Relaxed crystal structures

NaCrTe2 (P-3m1), relaxed in PBE:
{"group": "P-3m1", "cell": {"a": 4.087, "c": 7.358}, "sites": [["Cr", "1a", 0, 0, 0], ["Na", "1b", 0, 0, 0.5], ["Te", "2d", "1/3", "2/3", 0.1976]]}

HgCr2Se4 (Fd-3m), relaxed in PBE:
{"group": "Fd-3m", "origin": 2, "cell": {"a": 10.884}, "sites": [["Hg", "8a", 0.125, 0.125, 0.125], ["Cr", "16d", 0.5, 0.5, 0.5], ["Se", "32e", 0.2665, 0.2665, 0.2665]]}

NaCrSe2 (Fd-3m), relaxed in PBE:
{"group": "Fd-3m", "origin": 2, "cell": {"a": 10.987}, "sites": [["Na", "16c", 0, 0, 0], ["Cr", "16d", 0.5, 0.5, 0.5], ["Se", "32e", 0.2652, 0.2652, 0.2652]]}

NaCrTe2 (Fd-3m), relaxed in PBE:
{"group": "Fd-3m", "origin": 2, "cell": {"a": 11.874}, "sites": [["Na", "16c", 0, 0, 0], ["Cr", "16d", 0.5, 0.5, 0.5], ["Te", "32e", 0.2655, 0.2655, 0.2655]]}

CrSeI (I41md), relaxed in PBE:
{"group": "I4_1md", "cell": {"a": 7.775, "c": 10.643}, "sites": [["Cr", "8b", 0, 0.2681, 0.125], ["Se", "8b", 0, 0.2224, 0.8888], ["I", "8b", 0, 0.2551, 0.3872]]}

CrSeBr (I41md), relaxed in PBE:
{"group": "I4_1md", "cell": {"a": 7.488, "c": 10.271}, "sites": [["Cr", "8b", 0, 0.2607, 0.125], ["Se", "8b", 0, 0.2291, 0.8833], ["Br", "8b", 0, 0.2614, 0.3814]]}

CrSeBr (P3m1), relaxed in PBE:
{"group": "P3m1", "cell": {"a": 3.628, "c": 7.145}, "sites": [["Cr", "1a", 0, 0, 0], ["Se", "1b", "1/3", "2/3", 0.1862], ["Br", "1c", "2/3", "1/3", 0.776]]}

CrSeCl (Pmmn), relaxed in PBE:
{"group": "Pmmn", "origin": 2, "cell": {"a": 5.047, "b": 3.536, "c": 8.572}, "sites": [["Cr", "2b", 0.25, 0.75, 0.1301], ["Se", "2a", 0.25, 0.25, 0.9234], ["Cl", "2a", 0.25, 0.25, 0.3171]]}

CrSeCl (P3m1), relaxed in PBE:
{"group": "P3m1", "cell": {"a": 3.545, "c": 7.06}, "sites": [["Cr", "1a", 0, 0, 0], ["Se", "1b", "1/3", "2/3", 0.1947], ["Cl", "1c", "2/3", "1/3", 0.7948]]}
